Relaxed structures: Pmmn RuB2(110) on Pnma PtSi(101)

4 cells of RuB2(110) on 3 of PtSi(101), with [001] along [10-1]; the film is strained by +1.1% and −0.8% in the plane and +0.1% along its normal. The learned potential PET-MAD placed the film on the substrate, for up to three pairs of terminations. DFT then relaxed up to 6 Å on each side of the interface, with the rest of the substrate held and the rest of the film rigid, and the same atoms of each slab alone.

The interface (80 B, 36 Pt, 40 Ru and 36 Si atoms), relaxed in r2SCAN+rVV10:
192
Lattice="0 8.1648 0 -10.8184 0 0 0 0 36" pbc="T T F"
Si -9.918 5.942 6.535
Si -6.311 5.942 6.535
Si -2.705 5.942 6.535
Pt -8.12 4.354 6.63
Pt -4.514 4.354 6.63
Pt -0.908 4.354 6.63
Pt -9.918 0.203 6.666
Pt -6.312 0.203 6.666
Pt -2.706 0.203 6.666
Si -9.919 2.577 7.196
Si -6.313 2.577 7.196
Si -2.707 2.577 7.196
Si -8.114 0.484 8.101
Si -4.508 0.484 8.101
Si -0.901 0.484 8.101
Si -8.106 5.231 8.775
Si -4.5 5.231 8.775
Si -0.893 5.231 8.775
Pt -8.121 2.79 9.029
Pt -4.515 2.79 9.029
Pt -0.909 2.79 9.029
Pt -9.908 6.804 9.058
Pt -6.302 6.804 9.058
Pt -2.696 6.804 9.058
Pt -8.108 0.395 10.552
Pt -4.502 0.395 10.552
Pt -0.896 0.395 10.552
Pt -9.922 4.449 10.613
Pt -6.316 4.449 10.613
Pt -2.71 4.449 10.613
Si -9.914 2.035 10.73
Si -6.308 2.035 10.73
Si -2.702 2.035 10.73
Si -9.917 6.823 11.432
Si -6.311 6.823 11.432
Si -2.705 6.823 11.432
Si -8.114 4.743 12.203
Si -4.508 4.743 12.203
Si -0.901 4.743 12.203
Si -8.084 1.365 12.905
Si -4.509 1.395 12.881
Si -0.905 1.399 12.892
Pt -9.86 3.048 13.037
Pt -8.116 7.122 13.037
Pt -4.493 7.137 13.015
Pt -0.943 7.15 13.02
Pt -2.702 3.008 13.086
Pt -6.323 3.071 13.055
Pt -9.954 0.688 14.501
Pt -6.236 0.725 14.534
Pt -0.879 4.772 14.538
Pt -4.488 4.832 14.574
Pt -2.804 0.716 14.729
Pt -8.097 4.845 14.695
Si -9.97 6.427 14.845
Si -2.666 6.396 14.799
Si -6.264 6.477 14.878
Si -9.835 2.963 15.451
Si -6.357 2.971 15.465
Si -2.742 3.152 15.562
Si -0.914 1.088 16.237
Si -4.493 1.095 16.541
Si -8.137 5.963 16.926
Pt -8.077 3.165 16.983
Pt -0.755 3.358 16.977
Pt -4.7 3.495 17.012
Pt -2.436 7.265 16.982
Pt -10.227 7.532 16.954
Pt -6.174 7.579 17.002
Si -4.418 5.898 17.081
Si -8.249 0.72 17.184
Si -0.8 5.605 17.498
B -2.606 5.959 18.831
B -7.997 1.857 18.895
B -10.728 2.797 18.897
B -5.295 2.888 18.948
B -5.362 6.954 18.945
B -8.008 5.811 18.954
B -10.665 6.966 19.011
B -2.594 1.762 19.135
Ru -4.48 0.87 19.36
Ru -4.538 4.98 19.415
Ru -9.896 0.835 19.474
Ru -1.79 3.718 19.521
Ru -7.22 3.785 19.532
Ru -9.929 4.901 19.475
Ru -7.204 7.862 19.535
Ru -1.849 7.9 19.581
B -6.437 1.776 19.817
B -9.181 2.841 19.841
B -3.749 2.905 19.818
B -1.08 5.863 19.836
B -1.002 1.752 19.863
B -6.477 5.848 19.878
B -9.13 6.902 19.891
B -3.771 6.957 19.861
B -4.104 1.728 21.347
B -9.502 1.735 21.378
B -1.395 2.846 21.399
B -6.807 2.855 21.375
B -9.519 5.797 21.381
B -4.1 5.824 21.368
B -6.812 6.932 21.398
B -1.402 6.94 21.394
Ru -6.044 0.876 21.855
Ru -0.617 0.876 21.873
Ru -8.764 3.7 21.892
Ru -3.353 3.713 21.874
Ru -6.033 4.957 21.865
Ru -0.656 4.951 21.871
Ru -8.761 7.789 21.883
Ru -3.368 7.788 21.901
B -7.979 1.733 22.338
B -2.582 1.733 22.334
B -5.271 2.842 22.337
B -7.989 5.812 22.344
B -2.582 5.817 22.34
B -10.688 6.919 22.342
B -5.277 6.931 22.349
B -10.682 2.847 22.351
B -5.621 1.733 23.819
B -0.211 1.733 23.819
B -8.321 2.853 23.822
B -2.912 2.853 23.822
B -5.621 5.816 23.819
B -0.211 5.816 23.819
B -8.321 6.936 23.822
B -2.912 6.936 23.822
Ru -7.552 0.871 24.295
Ru -2.142 0.871 24.295
Ru -10.262 3.704 24.299
Ru -4.853 3.704 24.299
Ru -7.552 4.954 24.295
Ru -2.142 4.954 24.295
Ru -10.262 7.786 24.299
Ru -4.853 7.786 24.299
B -9.494 1.725 24.773
B -4.084 1.725 24.773
B -6.785 2.843 24.774
B -1.376 2.843 24.774
B -9.494 5.807 24.773
B -4.084 5.807 24.773
B -6.785 6.925 24.774
B -1.376 6.925 24.774
B -7.118 1.728 26.25
B -1.709 1.728 26.25
B -9.823 2.842 26.25
B -4.414 2.842 26.25
B -7.118 5.811 26.25
B -1.709 5.811 26.25
B -9.823 6.925 26.25
B -4.414 6.925 26.25
Ru -9.051 0.87 26.689
Ru -3.642 0.87 26.689
Ru -6.343 3.7 26.691
Ru -0.934 3.7 26.691
Ru -9.051 4.952 26.689
Ru -3.642 4.952 26.689
Ru -6.343 7.783 26.691
Ru -0.934 7.783 26.691
B -5.585 1.722 27.205
B -0.175 1.722 27.205
B -8.288 2.85 27.203
B -2.879 2.85 27.203
B -5.585 5.804 27.205
B -0.175 5.804 27.205
B -8.288 6.932 27.203
B -2.879 6.932 27.203
B -8.655 1.702 28.834
B -3.245 1.702 28.834
B -5.952 2.869 28.833
B -0.542 2.869 28.833
B -8.655 5.784 28.834
B -3.245 5.784 28.834
B -5.952 6.951 28.833
B -0.542 6.951 28.833
Ru -10.603 0.869 29.101
Ru -5.194 0.869 29.101
Ru -7.893 3.704 29.102
Ru -2.484 3.704 29.102
Ru -10.603 4.951 29.101
Ru -5.194 4.951 29.101
Ru -7.893 7.786 29.102
Ru -2.484 7.786 29.102
B -7.058 1.697 29.497
B -1.649 1.697 29.497
B -9.761 2.873 29.496
B -4.352 2.873 29.496
B -7.058 5.779 29.497
B -1.649 5.779 29.497
B -9.761 6.956 29.496
B -4.352 6.956 29.496

The strained slab of Pmmn RuB2(110) alone (80 B and 40 Ru atoms), relaxed in r2SCAN+rVV10:
120
Lattice="0 8.1648 0 -10.8184 0 0 0 0 24" pbc="T T F"
B -8.015 1.689 6.775
B -2.606 1.689 6.775
B -10.72 2.857 6.775
B -5.311 2.857 6.775
B -8.015 5.771 6.775
B -2.606 5.771 6.775
B -10.72 6.939 6.775
B -5.311 6.939 6.775
Ru -9.897 0.849 7.198
Ru -4.488 0.849 7.198
Ru -7.193 3.697 7.198
Ru -1.784 3.697 7.198
Ru -9.897 4.932 7.198
Ru -4.488 4.932 7.198
Ru -7.193 7.779 7.198
Ru -1.784 7.779 7.198
B -6.427 1.693 7.47
B -1.017 1.693 7.47
B -9.131 2.853 7.47
B -3.722 2.853 7.47
B -6.427 5.775 7.47
B -1.018 5.775 7.469
B -9.131 6.936 7.47
B -3.722 6.936 7.47
B -9.507 1.711 9.08
B -4.097 1.711 9.08
B -6.803 2.835 9.079
B -1.394 2.835 9.079
B -9.507 5.794 9.08
B -4.098 5.794 9.08
B -6.803 6.917 9.079
B -1.394 6.917 9.079
Ru -6.047 0.851 9.585
Ru -0.638 0.851 9.585
Ru -8.752 3.695 9.588
Ru -3.343 3.695 9.588
Ru -6.047 4.933 9.585
Ru -0.638 4.933 9.585
Ru -8.752 7.778 9.588
Ru -3.343 7.778 9.588
B -7.971 1.724 10.04
B -2.562 1.724 10.04
B -10.676 2.822 10.038
B -5.267 2.822 10.038
B -7.971 5.807 10.04
B -2.562 5.807 10.039
B -10.676 6.904 10.038
B -5.267 6.904 10.038
B -5.618 1.715 11.521
B -0.209 1.715 11.521
B -8.319 2.835 11.524
B -2.909 2.835 11.524
B -5.618 5.797 11.521
B -0.209 5.797 11.521
B -8.319 6.917 11.524
B -2.909 6.917 11.524
Ru -7.549 0.853 11.997
Ru -2.14 0.853 11.997
Ru -10.259 3.686 12.001
Ru -4.85 3.686 12.001
Ru -7.549 4.936 11.997
Ru -2.14 4.936 11.997
Ru -10.259 7.768 12.001
Ru -4.85 7.768 12.001
B -9.491 1.706 12.475
B -4.082 1.706 12.475
B -6.782 2.825 12.476
B -1.373 2.825 12.476
B -9.491 5.789 12.475
B -4.082 5.789 12.475
B -6.782 6.907 12.476
B -1.373 6.907 12.476
B -7.115 1.71 13.952
B -1.706 1.71 13.952
B -9.82 2.824 13.952
B -4.411 2.824 13.952
B -7.115 5.793 13.952
B -1.706 5.793 13.952
B -9.82 6.907 13.952
B -4.411 6.907 13.952
Ru -9.048 0.852 14.391
Ru -3.639 0.852 14.391
Ru -6.341 3.682 14.393
Ru -0.931 3.682 14.393
Ru -9.048 4.934 14.391
Ru -3.639 4.934 14.391
Ru -6.341 7.765 14.393
Ru -0.931 7.765 14.393
B -5.582 1.704 14.907
B -0.173 1.704 14.907
B -8.286 2.832 14.905
B -2.876 2.832 14.905
B -5.582 5.786 14.907
B -0.173 5.786 14.907
B -8.286 6.914 14.905
B -2.876 6.914 14.905
B -8.652 1.683 16.537
B -3.243 1.683 16.537
B -5.949 2.851 16.535
B -0.54 2.851 16.535
B -8.652 5.766 16.537
B -3.243 5.766 16.537
B -5.949 6.933 16.535
B -0.54 6.933 16.535
Ru -10.601 0.851 16.803
Ru -5.191 0.851 16.803
Ru -7.89 3.685 16.804
Ru -2.481 3.685 16.804
Ru -10.601 4.933 16.803
Ru -5.191 4.933 16.803
Ru -7.89 7.768 16.804
Ru -2.481 7.768 16.804
B -7.056 1.679 17.199
B -1.646 1.679 17.199
B -9.759 2.855 17.198
B -4.349 2.855 17.198
B -7.056 5.761 17.199
B -1.646 5.761 17.199
B -9.759 6.938 17.198
B -4.349 6.938 17.198
